Relaxed structures: CdTe/CdS0.125Te0.875 on CdTe(110)

Each layer is strained to the substrate's lattice, and an alloy is one quasirandom cell.

A superlattice of the two layers (Cd64S4Te60), relaxed in r2SCAN:
128
Lattice="9.232 0 0 0 13.056 0 0 0 36.462" pbc="T T T"
Cd 0.004 0.008 1.113
Te 2.311 4.906 1.114
Te 6.921 11.42 1.121
Cd 4.612 0.014 1.157
Te 6.92 4.915 1.194
Cd 0.004 6.53 1.191
Cd 4.612 6.547 1.162
Te 2.31 11.428 1.174
Te 9.229 1.628 3.438
Cd 2.307 3.263 3.426
Te 4.618 1.635 3.471
Cd 6.924 3.268 3.477
Te 4.618 8.177 3.469
Te 9.229 8.178 3.48
Cd 2.307 9.8 3.482
Cd 6.923 9.813 3.459
Te 2.307 4.894 5.744
Cd 0.001 0.012 5.764
Cd 4.615 0.007 5.776
Te 6.925 4.902 5.78
Cd 0.001 6.532 5.774
Cd 4.615 6.532 5.769
Te 2.307 11.436 5.781
Te 6.925 11.436 5.771
Te 0.001 1.638 8.079
Te 4.615 1.642 8.079
Cd 2.307 3.273 8.066
Cd 6.925 3.268 8.081
Te 0.001 8.166 8.078
Te 4.615 8.164 8.079
Cd 2.308 9.797 8.081
Cd 6.925 9.798 8.076
Cd 0.001 0.012 10.397
Cd 4.616 0.006 10.382
Te 2.307 4.898 10.384
Te 6.925 4.901 10.384
Cd 0.001 6.53 10.381
Cd 4.616 6.531 10.387
Te 2.307 11.434 10.385
Te 6.925 11.433 10.385
Te 0.001 1.635 12.72
Te 4.615 1.643 12.684
Cd 2.307 3.275 12.702
Cd 6.925 3.27 12.69
Te 0.001 8.168 12.681
Te 4.615 8.168 12.693
Cd 2.308 9.798 12.687
Cd 6.925 9.798 12.692
Cd 4.615 0.001 14.982
Te 2.311 4.909 15.016
Te 6.921 4.915 14.984
Cd 0 6.539 14.987
Cd 4.615 6.553 15.014
Te 2.31 11.427 14.992
Te 6.921 11.426 15.003
Cd 0 13.054 15.033
Te 4.618 1.633 17.277
Cd 2.302 3.253 17.313
Cd 6.928 3.259 17.268
Te 4.619 8.173 17.341
Te 9.228 8.182 17.283
Cd 2.304 9.814 17.31
Cd 6.927 9.829 17.338
Te 9.228 1.624 17.358
Cd 9.23 6.504 19.547
Cd 4.613 0.009 19.601
Te 6.948 4.841 19.589
Cd 4.612 6.448 19.593
Te 2.27 11.493 19.589
Te 6.965 11.488 19.643
Te 2.278 4.841 19.657
Cd 0.011 0.159 19.792
Cd 7.092 3.109 21.848
Cd 2.31 9.768 21.814
S 0.038 1.697 21.891
Te 4.592 1.716 21.85
Te 0.024 8.11 21.857
Te 4.591 8.106 21.869
Cd 6.922 9.722 21.857
Cd 2.16 3.24 22.006
Cd 0.002 0.123 23.946
Te 6.941 4.888 24.042
S 2.281 4.848 24.066
Cd 4.442 6.32 24.071
Cd 0.164 6.352 24.081
Te 2.274 11.475 24.056
Te 6.961 11.474 24.068
Cd 4.619 13.039 24.069
Cd 2.294 3.378 26.192
Te 0.03 1.677 26.32
Te 4.578 1.688 26.316
Cd 6.926 3.247 26.321
Te 0.02 8.125 26.294
Te 4.593 8.118 26.299
Cd 2.295 9.801 26.338
Cd 6.935 9.768 26.326
Cd 4.608 0.022 28.607
Te 2.284 4.85 28.618
Te 6.945 4.856 28.629
Cd 0.003 6.506 28.59
Cd 4.61 6.464 28.601
Te 2.274 11.488 28.609
Te 6.96 11.481 28.61
Cd 0.016 0.161 28.74
S 0.038 1.694 30.843
Cd 2.311 9.773 30.84
Te 4.595 1.711 30.872
Cd 7.093 3.109 30.864
Te 0.02 8.124 30.889
Te 4.595 8.117 30.877
Cd 6.921 9.74 30.856
Cd 2.161 3.235 30.967
Cd 0.004 0.137 32.911
S 2.278 4.838 33.034
Te 6.944 4.876 33.07
Cd 0.164 6.348 33.098
Cd 4.442 6.303 33.058
Te 2.271 11.485 33.079
Te 6.965 11.485 33.07
Cd 4.619 13.045 33.097
Cd 2.3 3.394 35.179
Te 0.034 1.688 35.277
Te 0.025 8.108 35.322
Te 4.59 8.108 35.269
Cd 6.931 9.733 35.296
Cd 2.301 9.784 35.34
Te 4.575 1.694 35.352
Cd 6.923 3.254 35.366
